Relaxed structures from a DFT study of the bcc W(110) / 7 B atoms per nm² / bcc W(110) junction

They can include metastable forms and reference structures, such as a clean host or a free molecule. Learned potentials proposed many of the starting structures, and made any amorphous part.

The stack (B4W79), relaxed in r2SCAN under constraints:
83
Lattice="7.7624 0 0 2.5875 7.3185 0 0 0 34" pbc="T T F"
W 3.881 0 6.5
W 1.294 0.915 6.5
W 6.469 1.83 6.5
W 3.881 2.744 6.5
W 1.294 3.659 6.5
W 6.469 4.574 6.5
W 3.881 5.489 6.5
W 9.056 6.404 6.5
W 0 0 8.741
W 5.175 0.915 8.741
W 2.587 1.83 8.741
W 7.762 2.744 8.741
W 5.175 3.659 8.741
W 2.587 4.574 8.741
W 7.762 5.489 8.741
W 5.175 6.404 8.741
W 1.295 0.914 10.988
W 6.468 1.83 10.988
W 3.882 2.745 10.982
W 1.295 3.66 10.988
W 6.468 4.576 10.988
W 3.883 5.49 10.988
W 9.057 6.404 10.983
W 6.468 7.318 10.988
W 5.175 0.915 13.226
W 2.597 1.836 13.225
W 7.763 2.745 13.209
W 5.167 3.654 13.225
W 2.589 4.575 13.226
W 7.771 5.495 13.224
W 5.176 6.404 13.234
W 10.342 7.313 13.224
W 1.229 1.007 15.386
W 6.535 4.482 15.386
W 6.446 1.813 15.501
W 3.882 2.745 15.491
W 1.318 3.676 15.501
W 3.894 5.498 15.527
W 9.057 6.404 15.49
W 6.458 7.31 15.527
B 5.662 5.717 16.927
B 4.691 7.09 16.928
W 5.204 0.934 17.772
W 2.597 1.81 17.772
W 7.764 2.745 17.772
W 5.168 3.679 17.772
W 2.561 4.555 17.772
W 7.747 5.504 17.77
W 2.605 7.305 17.77
B 5.662 5.717 18.62
B 4.69 7.091 18.621
W 6.447 1.814 20.048
W 1.319 3.676 20.048
W 3.894 5.498 20.022
W 6.459 7.31 20.022
W 3.883 2.745 20.058
W 9.058 6.404 20.06
W 1.231 1.007 20.164
W 6.535 4.484 20.163
W 5.176 0.916 22.318
W 2.599 1.835 22.319
W 7.764 2.745 22.335
W 5.168 3.655 22.319
W 2.59 4.574 22.318
W 7.772 5.496 22.32
W 5.177 6.404 22.312
W 10.344 7.312 22.32
W 3.883 0.001 24.563
W 1.296 0.916 24.563
W 6.471 1.831 24.563
W 3.883 2.745 24.563
W 1.296 3.66 24.563
W 6.471 4.575 24.563
W 3.883 5.49 24.563
W 9.058 6.405 24.563
W 0.002 0.001 26.804
W 5.177 0.916 26.804
W 2.589 1.831 26.804
W 7.764 2.745 26.804
W 5.177 3.66 26.804
W 2.589 4.575 26.804
W 7.764 5.49 26.804
W 5.177 6.405 26.804

The stack (B4W79), relaxed in r2SCAN under constraints:
83
Lattice="7.7624 0 0 2.5875 7.3185 0 0 0 34" pbc="T T F"
W 3.881 0 6.5
W 1.294 0.915 6.5
W 6.469 1.83 6.5
W 3.881 2.744 6.5
W 1.294 3.659 6.5
W 6.469 4.574 6.5
W 3.881 5.489 6.5
W 9.056 6.404 6.5
W 0 0 8.741
W 5.175 0.915 8.741
W 2.587 1.83 8.741
W 7.762 2.744 8.741
W 5.175 3.659 8.741
W 2.587 4.574 8.741
W 7.762 5.489 8.741
W 5.175 6.404 8.741
W 3.881 0.001 10.988
W 1.297 0.916 10.986
W 6.469 1.831 10.989
W 3.88 2.747 10.989
W 1.295 3.659 10.986
W 6.467 4.572 10.986
W 3.882 5.488 10.987
W 9.056 6.404 10.984
W 0.013 0.003 13.215
W 5.169 0.925 13.213
W 2.583 1.831 13.232
W 7.765 2.74 13.226
W 5.175 3.664 13.232
W 2.59 4.572 13.227
W 7.756 5.479 13.215
W 5.179 6.402 13.226
W 9.002 6.481 15.369
W 1.298 0.898 15.488
W 6.475 1.832 15.475
W 3.907 2.708 15.459
W 1.315 3.649 15.509
W 6.483 4.565 15.484
W 3.887 5.467 15.509
W 6.466 7.315 15.476
B 2.125 5.23 16.882
W 2.613 1.825 17.75
W 5.173 3.636 17.749
W 5.203 0.876 17.752
W 7.668 2.619 17.751
B 1.667 3.864 17.756
B 3.566 5.206 17.756
W 7.822 5.435 17.758
W 5.327 6.451 17.753
W 2.618 7.245 17.758
B 3.109 3.839 18.63
W 1.347 0.852 20.026
W 6.531 1.757 20.036
W 1.348 3.606 20.003
W 6.514 4.505 20.029
W 3.915 5.42 20.003
W 6.518 7.237 20.037
W 3.995 2.587 20.143
W 9.087 6.363 20.055
W 5.24 0.827 22.296
W 2.632 1.749 22.292
W 7.816 2.667 22.284
W 5.238 3.591 22.292
W 2.644 4.498 22.281
W 7.819 5.404 22.276
W 5.232 6.331 22.284
W 2.65 7.238 22.276
W 1.35 0.838 24.528
W 6.525 1.752 24.528
W 3.938 2.667 24.528
W 1.35 3.582 24.528
W 6.525 4.497 24.528
W 3.938 5.412 24.528
W 9.113 6.327 24.528
W 6.525 7.241 24.528
W 5.232 0.838 26.768
W 2.644 1.752 26.768
W 7.819 2.667 26.768
W 5.232 3.582 26.768
W 2.644 4.497 26.768
W 7.819 5.412 26.768
W 5.232 6.327 26.768
W 2.644 7.241 26.768

The stack (B4W79), relaxed in r2SCAN under constraints:
83
Lattice="7.7624 0 0 2.5875 7.3185 0 0 0 34" pbc="T T F"
W 3.881 0 6.5
W 1.294 0.915 6.5
W 6.469 1.83 6.5
W 3.881 2.744 6.5
W 1.294 3.659 6.5
W 6.469 4.574 6.5
W 3.881 5.489 6.5
W 9.056 6.404 6.5
W 0 0 8.741
W 5.175 0.915 8.741
W 2.587 1.83 8.741
W 7.762 2.744 8.741
W 5.175 3.659 8.741
W 2.587 4.574 8.741
W 7.762 5.489 8.741
W 5.175 6.404 8.741
W 3.882 0.002 10.988
W 1.296 0.914 10.984
W 6.47 1.832 10.988
W 3.881 2.747 10.987
W 1.294 3.661 10.986
W 6.468 4.575 10.984
W 3.881 5.489 10.988
W 9.058 6.404 10.986
W 0.013 0.008 13.223
W 5.175 0.919 13.206
W 2.58 1.83 13.226
W 7.762 2.742 13.227
W 5.181 3.668 13.229
W 2.586 4.574 13.23
W 7.755 5.483 13.218
W 5.17 6.402 13.233
W 3.948 2.664 15.396
W 8.998 6.505 15.37
W 1.303 0.918 15.5
W 6.492 1.85 15.499
W 1.3 3.675 15.527
W 6.483 4.577 15.488
W 3.871 5.478 15.526
W 6.455 7.312 15.484
B 2.041 5.269 16.931
B 2.993 3.862 16.965
W 5.203 0.898 17.766
W 2.587 1.841 17.788
W 7.744 2.726 17.788
W 5.162 3.642 17.778
B 3.493 5.255 17.833
W 7.771 5.461 17.772
W 5.314 6.454 17.771
W 2.591 7.28 17.764
B 3.022 3.85 18.684
W 1.325 0.86 20.049
W 6.51 1.768 20.038
W 3.884 5.414 20.033
W 1.306 3.595 20.065
W 6.501 4.521 20.054
W 9.055 6.36 20.063
W 6.49 7.248 20.06
W 3.981 2.598 20.165
W 5.222 0.842 22.312
W 2.615 1.756 22.319
W 7.793 2.677 22.306
W 5.216 3.603 22.312
W 2.62 4.508 22.307
W 7.794 5.424 22.303
W 5.209 6.344 22.313
W 2.625 7.249 22.295
W 1.327 0.848 24.551
W 6.502 1.762 24.551
W 3.915 2.677 24.551
W 1.327 3.592 24.551
W 6.502 4.507 24.551
W 3.915 5.422 24.551
W 9.089 6.336 24.551
W 6.502 7.251 24.551
W 5.208 0.848 26.791
W 2.621 1.762 26.791
W 7.796 2.677 26.791
W 5.208 3.592 26.791
W 2.621 4.507 26.791
W 7.796 5.422 26.791
W 5.208 6.336 26.791
W 2.621 7.251 26.791

The stack (B4W79), relaxed in r2SCAN under constraints:
83
Lattice="7.7624 0 0 2.5875 7.3185 0 0 0 34" pbc="T T F"
W 3.881 0 6.5
W 1.294 0.915 6.5
W 6.469 1.83 6.5
W 3.881 2.744 6.5
W 1.294 3.659 6.5
W 6.469 4.574 6.5
W 3.881 5.489 6.5
W 9.056 6.404 6.5
W 0 0 8.741
W 5.175 0.915 8.741
W 2.587 1.83 8.741
W 7.762 2.744 8.741
W 5.175 3.659 8.741
W 2.587 4.574 8.741
W 7.762 5.489 8.741
W 5.175 6.404 8.741
W 3.885 0.005 10.964
W 1.29 0.919 10.987
W 6.465 1.826 10.991
W 3.886 2.749 10.991
W 1.298 3.656 10.987
W 6.466 4.569 10.964
W 3.872 5.482 10.996
W 9.066 6.411 10.996
W 2.626 1.776 13.194
W 7.726 2.799 13.194
W 7.726 5.543 13.152
W 5.213 6.35 13.152
W 0.02 0.031 13.299
W 5.174 0.921 13.265
W 5.177 3.653 13.265
W 2.569 4.543 13.299
B 1.785 0.346 14.717
B 8.567 4.228 14.717
W 3.811 0.037 15.564
B 0.325 0.264 15.579
W 6.4 1.76 15.57
W 1.295 2.287 15.622
W 3.952 2.815 15.57
B 2.265 4.311 15.579
W 6.542 4.537 15.564
W 4.005 5.629 15.563
W 8.934 6.264 15.563
W 0.031 0.012 17.783
W 5.171 0.907 17.831
W 5.182 3.667 17.831
W 2.56 4.562 17.783
W 2.628 1.809 17.932
W 7.726 2.765 17.932
W 7.745 5.493 17.881
W 5.196 6.399 17.881
W 1.299 0.91 20.108
W 6.47 1.828 20.091
W 3.884 2.746 20.091
W 9.055 3.664 20.108
W 6.459 4.582 20.113
W 3.874 5.485 20.085
W 9.068 6.408 20.085
W 6.482 7.31 20.113
W 0.001 0.001 22.33
W 5.177 0.916 22.333
W 2.589 1.829 22.337
W 7.765 2.745 22.337
W 5.178 3.659 22.333
W 2.591 4.573 22.33
W 7.767 5.488 22.336
W 5.175 6.405 22.336
W 3.883 0.001 24.581
W 1.296 0.915 24.581
W 6.471 1.83 24.581
W 3.883 2.745 24.581
W 1.296 3.66 24.581
W 6.471 4.575 24.581
W 3.883 5.49 24.581
W 9.058 6.404 24.581
W 0.002 0.001 26.822
W 5.177 0.915 26.822
W 2.59 1.83 26.822
W 7.765 2.745 26.822
W 5.177 3.66 26.822
W 2.59 4.575 26.822
W 7.765 5.49 26.822
W 5.177 6.404 26.822

The stack (B4W79), relaxed in r2SCAN under constraints:
83
Lattice="7.7624 0 0 2.5875 7.3185 0 0 0 34" pbc="T T F"
W 3.881 0 6.5
W 1.294 0.915 6.5
W 6.469 1.83 6.5
W 3.881 2.744 6.5
W 1.294 3.659 6.5
W 6.469 4.574 6.5
W 3.881 5.489 6.5
W 9.056 6.404 6.5
W 0 0 8.741
W 5.175 0.915 8.741
W 2.587 1.83 8.741
W 7.762 2.744 8.741
W 5.175 3.659 8.741
W 2.587 4.574 8.741
W 7.762 5.489 8.741
W 5.175 6.404 8.741
W 3.879 0.002 10.988
W 1.297 0.916 10.989
W 6.469 1.83 10.989
W 3.882 2.747 10.988
W 1.295 3.659 10.982
W 6.469 4.575 10.988
W 3.885 5.489 10.99
W 9.059 6.404 10.985
W 0.012 0.001 13.233
W 5.179 0.911 13.207
W 2.59 1.829 13.223
W 7.76 2.733 13.226
W 5.178 3.661 13.228
W 2.588 4.575 13.214
W 7.749 5.487 13.208
W 5.168 6.402 13.244
W 3.946 2.702 15.4
W 9.034 3.663 15.422
W 9.009 6.446 15.388
W 3.892 0.002 15.475
W 6.471 1.82 15.494
W 6.473 4.576 15.495
W 3.864 5.467 15.534
W 1.328 0.947 15.577
B 2.096 5.058 16.913
W 5.112 0.922 17.773
B 1.557 1.121 17.778
W 7.677 2.638 17.776
W 2.621 3.015 17.781
W 5.234 3.657 17.774
B 3.598 5.168 17.777
W 7.792 5.43 17.773
W 5.277 6.568 17.775
W 10.188 7.151 17.775
B 2.094 5.061 18.638
W 1.337 0.95 19.982
W 3.861 5.459 20.022
W 6.473 1.819 20.062
W 9.033 3.664 20.134
W 6.472 4.574 20.062
W 6.481 7.313 20.082
W 3.948 2.693 20.157
W 9.012 6.446 20.168
W 5.18 0.91 22.344
W 2.59 1.825 22.329
W 7.762 2.73 22.326
W 5.181 3.66 22.325
W 2.591 4.57 22.336
W 7.75 5.483 22.341
W 5.17 6.398 22.309
W 2.599 7.315 22.317
W 1.296 0.913 24.571
W 6.471 1.827 24.571
W 3.884 2.742 24.571
W 1.296 3.657 24.571
W 6.471 4.572 24.571
W 3.884 5.487 24.571
W 9.059 6.401 24.571
W 6.471 7.316 24.571
W 5.177 0.913 26.812
W 2.59 1.827 26.812
W 7.765 2.742 26.812
W 5.177 3.657 26.812
W 2.59 4.572 26.812
W 7.765 5.487 26.812
W 5.177 6.401 26.812
W 2.59 7.316 26.812

The stack (B4W79), relaxed in r2SCAN under constraints:
83
Lattice="7.7624 0 0 2.5875 7.3185 0 0 0 34" pbc="T T F"
W 3.881 0 6.5
W 1.294 0.915 6.5
W 6.469 1.83 6.5
W 3.881 2.744 6.5
W 1.294 3.659 6.5
W 6.469 4.574 6.5
W 3.881 5.489 6.5
W 9.056 6.404 6.5
W 0 0 8.741
W 5.175 0.915 8.741
W 2.587 1.83 8.741
W 7.762 2.744 8.741
W 5.175 3.659 8.741
W 2.587 4.574 8.741
W 7.762 5.489 8.741
W 5.175 6.404 8.741
W 3.878 0.002 10.987
W 1.298 0.913 10.987
W 6.468 1.828 10.989
W 3.88 2.745 10.988
W 1.296 3.657 10.986
W 6.467 4.577 10.986
W 3.883 5.489 10.988
W 9.058 6.406 10.989
W 5.174 0.916 13.229
W 2.594 1.831 13.233
W 7.76 2.739 13.203
W 5.165 3.649 13.229
W 2.599 4.585 13.229
W 7.767 5.494 13.203
W 5.169 6.403 13.233
W 2.59 7.318 13.229
W 9.021 3.727 15.398
W 6.505 4.507 15.398
W 1.253 0.969 15.457
W 6.461 1.819 15.493
W 3.866 2.73 15.545
W 3.898 5.504 15.545
W 9.066 6.414 15.493
W 6.512 7.265 15.457
B 2.155 2.466 16.947
B 5.609 5.768 16.947
W 2.589 0.458 17.793
W 5.269 0.987 17.785
W 7.825 2.739 17.787
W 5.233 3.695 17.785
W 2.533 4.539 17.785
W 7.703 5.494 17.786
W 10.259 7.246 17.785
B 2.152 2.469 18.629
B 5.614 5.764 18.63
W 3.866 2.727 20.033
W 3.9 5.506 20.033
W 1.254 0.972 20.125
W 6.459 1.819 20.086
W 9.07 6.415 20.086
W 6.512 7.261 20.125
W 9.023 3.728 20.181
W 6.505 4.506 20.181
W 5.178 0.918 22.345
W 2.596 1.828 22.342
W 5.165 3.648 22.344
W 2.601 4.585 22.344
W 5.171 6.405 22.341
W 2.588 7.316 22.345
W 7.762 2.74 22.371
W 7.767 5.493 22.37
W 3.883 0.001 24.593
W 1.296 0.915 24.593
W 6.471 1.83 24.593
W 3.883 2.745 24.593
W 1.296 3.66 24.593
W 6.471 4.575 24.593
W 3.883 5.489 24.593
W 9.058 6.404 24.593
W 0.002 0.001 26.834
W 5.177 0.915 26.834
W 2.589 1.83 26.834
W 7.764 2.745 26.834
W 5.177 3.66 26.834
W 2.589 4.575 26.834
W 7.764 5.489 26.834
W 5.177 6.404 26.834

The stack (B4W79), relaxed in r2SCAN under constraints:
83
Lattice="7.7624 0 0 2.5875 7.3185 0 0 0 34" pbc="T T F"
W 3.881 0 6.5
W 1.294 0.915 6.5
W 6.469 1.83 6.5
W 3.881 2.744 6.5
W 1.294 3.659 6.5
W 6.469 4.574 6.5
W 3.881 5.489 6.5
W 9.056 6.404 6.5
W 0 0 8.741
W 5.175 0.915 8.741
W 2.587 1.83 8.741
W 7.762 2.744 8.741
W 5.175 3.659 8.741
W 2.587 4.574 8.741
W 7.762 5.489 8.741
W 5.175 6.404 8.741
W 3.888 0.014 10.974
W 1.297 0.921 10.995
W 6.469 1.831 10.99
W 3.873 2.745 10.992
W 1.298 3.654 10.995
W 6.479 4.565 10.978
W 3.871 5.481 10.966
W 9.059 6.41 10.988
W 5.228 6.321 13.113
W 7.763 0.008 13.242
W 5.172 0.927 13.233
W 7.737 2.763 13.242
W 5.156 3.65 13.221
W 2.582 4.595 13.24
W 7.771 5.494 13.206
W 2.546 1.813 13.31
B 1.726 0.252 14.636
W 8.975 3.762 15.432
W 6.458 7.264 15.392
W 6.464 1.835 15.5
W 3.886 2.815 15.477
W 6.424 4.591 15.485
W 3.85 5.61 15.501
W 9.007 6.437 15.503
W 1.783 1.338 16.503
B 3.378 2.482 17.647
W 5.006 0.925 17.731
W 5.163 3.732 17.745
W 7.608 2.758 17.779
W 2.472 4.538 17.76
W 7.652 5.495 17.764
W 5.06 6.357 17.817
W 10.149 7.265 17.793
B 2.882 1.092 18.523
B 1.913 2.492 18.549
W 1.16 0.909 20
W 6.319 1.818 20.041
W 3.712 2.702 19.98
W 3.739 5.461 20.044
W 8.924 6.398 20.039
W 8.848 3.73 20.141
W 6.31 4.544 20.064
W 6.383 7.218 20.132
W 5.031 0.901 22.293
W 2.437 1.807 22.286
W 7.609 2.715 22.305
W 5.023 3.636 22.296
W 2.449 4.555 22.294
W 7.616 5.47 22.32
W 5.02 6.382 22.303
W 10.205 7.3 22.289
W 1.147 0.894 24.544
W 6.321 1.808 24.544
W 3.734 2.723 24.544
W 8.909 3.638 24.544
W 6.321 4.553 24.544
W 3.734 5.468 24.544
W 8.909 6.383 24.544
W 6.321 7.297 24.544
W 5.028 0.894 26.785
W 2.44 1.808 26.785
W 7.615 2.723 26.785
W 5.028 3.638 26.785
W 2.44 4.553 26.785
W 7.615 5.468 26.785
W 5.028 6.383 26.785
W 10.203 7.297 26.785

The stack (B4W79), relaxed in r2SCAN under constraints:
83
Lattice="7.7624 0 0 2.5875 7.3185 0 0 0 34" pbc="T T F"
W 3.881 0 6.5
W 1.294 0.915 6.5
W 6.469 1.83 6.5
W 3.881 2.744 6.5
W 1.294 3.659 6.5
W 6.469 4.574 6.5
W 3.881 5.489 6.5
W 9.056 6.404 6.5
W 0 0 8.741
W 5.175 0.915 8.741
W 2.587 1.83 8.741
W 7.762 2.744 8.741
W 5.175 3.659 8.741
W 2.587 4.574 8.741
W 7.762 5.489 8.741
W 5.175 6.404 8.741
W 1.294 0.913 10.988
W 6.469 1.83 10.981
W 3.879 2.747 10.989
W 1.299 3.662 10.984
W 6.469 4.578 10.992
W 3.878 5.492 10.99
W 9.056 6.399 10.99
W 6.464 7.312 10.982
W 5.159 0.902 13.193
W 2.598 1.822 13.232
W 7.784 2.768 13.203
W 5.158 3.684 13.203
W 2.585 4.567 13.243
W 7.765 5.492 13.243
W 5.172 6.398 13.248
W 2.585 7.314 13.222
W 6.357 1.991 15.265
W 1.261 0.924 15.479
W 3.855 2.724 15.512
W 1.306 3.626 15.504
W 6.49 4.583 15.542
W 3.897 5.428 15.489
W 9.104 6.388 15.53
W 6.505 7.3 15.534
B 7.227 0.832 16.659
B 4.847 6.79 16.961
W 5.407 0.946 17.782
W 2.662 1.667 17.828
W 7.83 2.634 17.788
W 5.246 3.588 17.798
W 2.632 4.34 17.812
W 7.906 5.384 17.821
B 6.324 6.898 17.776
W 2.915 6.95 18.009
B 4.945 6.703 18.681
W 6.58 1.702 20.108
W 3.997 2.614 20.074
W 1.396 3.523 20.105
W 6.574 4.414 20.074
W 3.987 5.316 20.148
W 9.156 6.255 20.115
W 6.579 7.184 20.058
W 1.383 0.835 20.187
W 2.711 1.697 22.349
W 5.285 3.522 22.343
W 7.863 5.362 22.345
W 5.288 6.268 22.349
W 5.291 0.787 22.352
W 7.868 2.625 22.351
W 2.691 4.431 22.355
W 2.692 7.181 22.363
W 1.402 0.783 24.594
W 6.577 1.698 24.594
W 3.989 2.613 24.594
W 1.402 3.527 24.594
W 6.577 4.442 24.594
W 3.989 5.357 24.594
W 9.164 6.272 24.594
W 6.577 7.187 24.594
W 5.283 0.783 26.835
W 2.695 1.698 26.835
W 7.87 2.613 26.835
W 5.283 3.527 26.835
W 2.695 4.442 26.835
W 7.87 5.357 26.835
W 5.283 6.272 26.835
W 2.695 7.187 26.835

The stack (B4W79), relaxed in r2SCAN under constraints:
83
Lattice="7.7624 0 0 2.5875 7.3185 0 0 0 34" pbc="T T F"
W 3.881 0 6.5
W 1.294 0.915 6.5
W 6.469 1.83 6.5
W 3.881 2.744 6.5
W 1.294 3.659 6.5
W 6.469 4.574 6.5
W 3.881 5.489 6.5
W 9.056 6.404 6.5
W 0 0 8.741
W 5.175 0.915 8.741
W 2.587 1.83 8.741
W 7.762 2.744 8.741
W 5.175 3.659 8.741
W 2.587 4.574 8.741
W 7.762 5.489 8.741
W 5.175 6.404 8.741
W 1.269 0.902 10.959
W 6.473 1.836 10.993
W 3.902 2.761 10.958
W 9.053 3.664 10.997
W 6.473 4.578 11.012
W 3.873 5.49 10.991
W 9.053 6.403 11.011
W 6.487 7.295 10.968
W 2.682 1.68 13.023
W 5.207 0.94 13.241
W 5.155 3.685 13.245
W 7.761 0.035 13.259
W 7.756 2.791 13.29
W 2.549 4.588 13.279
W 7.736 5.527 13.279
W 5.141 6.387 13.251
B 1.852 2.851 14.447
W 3.819 2.76 15.421
W 3.817 0.076 15.508
W 1.244 1.035 15.537
W 6.355 4.669 15.549
W 8.976 6.585 15.514
W 6.418 1.945 15.559
W 3.791 5.581 15.575
W 8.921 3.996 15.937
B 2.988 4.005 17.06
W 7.655 0.068 17.812
W 5.081 1.029 17.796
W 2.491 1.976 17.841
W 5.06 3.773 17.825
B 3.462 5.374 17.83
W 7.616 5.619 17.845
W 5.18 6.628 17.801
W 7.613 2.806 17.89
B 1.905 4.83 18.243
W 3.73 5.556 20.041
W 3.75 0.097 20.092
W 1.163 0.991 20.081
W 6.327 1.906 20.086
W 3.755 2.81 20.104
W 8.901 3.733 20.108
W 6.323 4.666 20.089
W 8.905 6.489 20.08
W 7.627 0.078 22.315
W 5.041 0.998 22.319
W 2.445 1.91 22.326
W 7.617 2.82 22.332
W 5.033 3.746 22.322
W 2.446 4.656 22.323
W 7.621 5.573 22.325
W 5.036 6.486 22.321
W 3.738 0.08 24.566
W 1.15 0.994 24.566
W 6.325 1.909 24.566
W 3.738 2.824 24.566
W 8.913 3.739 24.566
W 6.325 4.654 24.566
W 3.738 5.569 24.566
W 8.913 6.483 24.566
W 7.619 0.08 26.807
W 5.032 0.994 26.807
W 2.444 1.909 26.807
W 7.619 2.824 26.807
W 5.032 3.739 26.807
W 2.444 4.654 26.807
W 7.619 5.569 26.807
W 5.032 6.483 26.807

The stack (B4W78), relaxed in r2SCAN under constraints:
82
Lattice="7.7624 0 0 2.5875 7.3185 0 0 0 34" pbc="T T F"
W 3.881 0 6.5
W 1.294 0.915 6.5
W 6.469 1.83 6.5
W 3.881 2.744 6.5
W 1.294 3.659 6.5
W 6.469 4.574 6.5
W 3.881 5.489 6.5
W 9.056 6.404 6.5
W 0 0 8.741
W 5.175 0.915 8.741
W 2.587 1.83 8.741
W 7.762 2.744 8.741
W 5.175 3.659 8.741
W 2.587 4.574 8.741
W 7.762 5.489 8.741
W 5.175 6.404 8.741
W 1.287 0.912 10.988
W 6.471 1.825 10.983
W 3.884 2.756 10.966
W 1.299 3.662 10.98
W 6.464 4.573 10.985
W 3.87 5.498 11.002
W 9.066 6.403 10.998
W 6.471 7.311 10.97
W 5.188 0.897 13.174
W 2.604 1.838 13.157
W 7.72 2.751 13.191
W 5.133 3.668 13.233
W 7.77 5.458 13.205
W 5.176 6.391 13.214
W 2.585 4.581 13.268
W 0.056 0.025 13.361
B 1.908 0.801 15.008
W 6.304 1.775 15.438
W 3.758 2.689 15.442
W 8.967 3.467 15.439
W 6.395 4.491 15.447
W 6.518 7.23 15.35
W 9.007 6.264 15.463
W 3.968 5.765 15.705
B 0.426 0.698 15.83
B 5.761 6.307 17.26
W 2.212 1.227 17.376
W 4.944 0.755 17.635
W 7.559 2.53 17.649
W 4.989 3.556 17.662
W 2.434 4.332 17.658
W 7.65 5.245 17.661
W 10.022 7.107 17.747
B 4.277 6.205 18.083
W 6.135 6.998 19.737
W 3.607 2.44 19.829
W 1.016 0.628 19.883
W 6.184 1.563 19.892
W 8.821 3.352 19.864
W 6.234 4.271 19.907
W 3.587 5.183 19.943
W 8.764 6.123 19.924
W 4.888 0.617 22.098
W 2.32 1.521 22.095
W 7.489 2.446 22.112
W 4.892 3.357 22.117
W 2.307 4.264 22.131
W 7.483 5.194 22.114
W 4.904 6.108 22.109
W 10.07 7.027 22.127
W 1.017 0.615 24.356
W 6.192 1.529 24.356
W 3.605 2.444 24.356
W 8.78 3.359 24.356
W 6.192 4.274 24.356
W 3.605 5.189 24.356
W 8.78 6.103 24.356
W 6.192 7.018 24.356
W 4.898 0.615 26.597
W 2.311 1.529 26.597
W 7.486 2.444 26.597
W 4.898 3.359 26.597
W 2.311 4.274 26.597
W 7.486 5.189 26.597
W 4.898 6.103 26.597
W 10.073 7.018 26.597

One of the parted halves (B4W47), relaxed in r2SCAN with the first 16 atoms held:
51
Lattice="7.7624 0 0 2.5875 7.3185 0 0 0 34" pbc="T T F"
W 3.881 0 6.5
W 1.294 0.915 6.5
W 6.469 1.83 6.5
W 3.881 2.744 6.5
W 1.294 3.659 6.5
W 6.469 4.574 6.5
W 3.881 5.489 6.5
W 9.056 6.404 6.5
W 0 0 8.741
W 5.175 0.915 8.741
W 2.587 1.83 8.741
W 7.762 2.744 8.741
W 5.175 3.659 8.741
W 2.587 4.574 8.741
W 7.762 5.489 8.741
W 5.175 6.404 8.741
W 3.881 0.001 10.981
W 1.293 0.915 10.991
W 6.467 1.83 10.981
W 3.879 2.747 10.988
W 1.295 3.661 10.99
W 6.468 4.574 10.99
W 3.878 5.488 10.99
W 9.057 6.402 10.988
W 7.761 0.009 13.222
W 5.173 0.916 13.214
W 2.586 1.822 13.222
W 7.771 2.752 13.23
W 5.181 3.657 13.222
W 2.586 4.575 13.236
W 7.753 5.492 13.222
W 5.163 6.397 13.23
W 3.908 0.023 15.441
W 6.437 1.809 15.441
W 1.291 0.916 15.467
W 3.852 2.782 15.476
W 9.041 3.651 15.457
W 6.466 4.575 15.469
W 3.892 5.499 15.457
W 9.081 6.368 15.476
W 5.172 0.916 17.575
W 7.622 2.649 17.593
W 5.31 6.502 17.593
W 2.57 1.928 17.685
W 5.087 3.708 17.682
W 7.845 5.442 17.682
W 2.6 7.223 17.684
B 1.431 3.76 18.51
B 3.74 5.392 18.511
B 3.089 3.862 18.63
B 2.08 5.289 18.629

One of the parted halves (B4W39), relaxed in r2SCAN with the first 16 atoms held:
43
Lattice="7.7624 0 0 2.5875 7.3185 0 0 0 34" pbc="T T F"
W 1.35 0.838 24.528
W 6.525 1.752 24.528
W 3.938 2.667 24.528
W 1.35 3.582 24.528
W 6.525 4.497 24.528
W 3.938 5.412 24.528
W 9.113 6.327 24.528
W 6.525 7.241 24.528
W 5.232 0.838 26.768
W 2.644 1.752 26.768
W 7.819 2.667 26.768
W 5.232 3.582 26.768
W 2.644 4.497 26.768
W 7.819 5.412 26.768
W 5.232 6.327 26.768
W 2.644 7.241 26.768
B 1.562 3.731 17.565
B 3.728 5.263 17.565
W 5.232 0.838 17.842
W 7.626 2.532 17.775
W 5.427 6.462 17.775
W 2.609 1.749 17.881
W 5.245 3.613 17.882
W 7.807 5.38 17.882
W 2.68 7.245 17.881
B 3.128 3.812 18.261
B 2.162 5.182 18.26
W 1.351 0.838 20.01
W 6.53 1.754 20.048
W 1.37 3.597 19.996
W 6.526 4.497 20.012
W 3.919 5.396 19.996
W 6.522 7.24 20.048
W 3.965 2.631 20.077
W 9.087 6.363 20.077
W 5.232 0.838 22.303
W 2.64 1.751 22.292
W 7.828 2.673 22.266
W 5.234 3.585 22.292
W 2.644 4.497 22.276
W 7.817 5.408 22.292
W 5.223 6.321 22.266
W 2.648 7.242 22.292

One of the parted halves (BW40), relaxed in r2SCAN with the first 16 atoms held:
41
Lattice="7.7624 0 0 2.5875 7.3185 0 0 0 34" pbc="T T F"
W 3.881 0 6.5
W 1.294 0.915 6.5
W 6.469 1.83 6.5
W 3.881 2.744 6.5
W 1.294 3.659 6.5
W 6.469 4.574 6.5
W 3.881 5.489 6.5
W 9.056 6.404 6.5
W 0 0 8.741
W 5.175 0.915 8.741
W 2.587 1.83 8.741
W 7.762 2.744 8.741
W 5.175 3.659 8.741
W 2.587 4.574 8.741
W 7.762 5.489 8.741
W 5.175 6.404 8.741
W 3.88 0.002 10.989
W 1.295 0.916 10.983
W 6.469 1.829 10.981
W 3.879 2.743 10.983
W 1.295 3.657 10.989
W 6.467 4.573 10.986
W 3.881 5.489 10.981
W 9.058 6.404 10.986
W 0.034 0.023 13.198
W 5.179 0.904 13.239
W 7.758 2.754 13.239
W 5.141 3.635 13.198
W 2.578 4.579 13.24
W 7.762 5.489 13.217
W 5.184 6.398 13.24
W 2.587 1.83 13.256
W 1.313 0.93 15.388
W 6.469 1.829 15.394
W 3.861 2.728 15.388
W 6.39 4.517 15.389
W 3.881 5.488 15.393
W 9.135 6.459 15.389
W 9.012 3.719 15.49
W 6.512 7.259 15.49
B 7.761 5.49 16.634
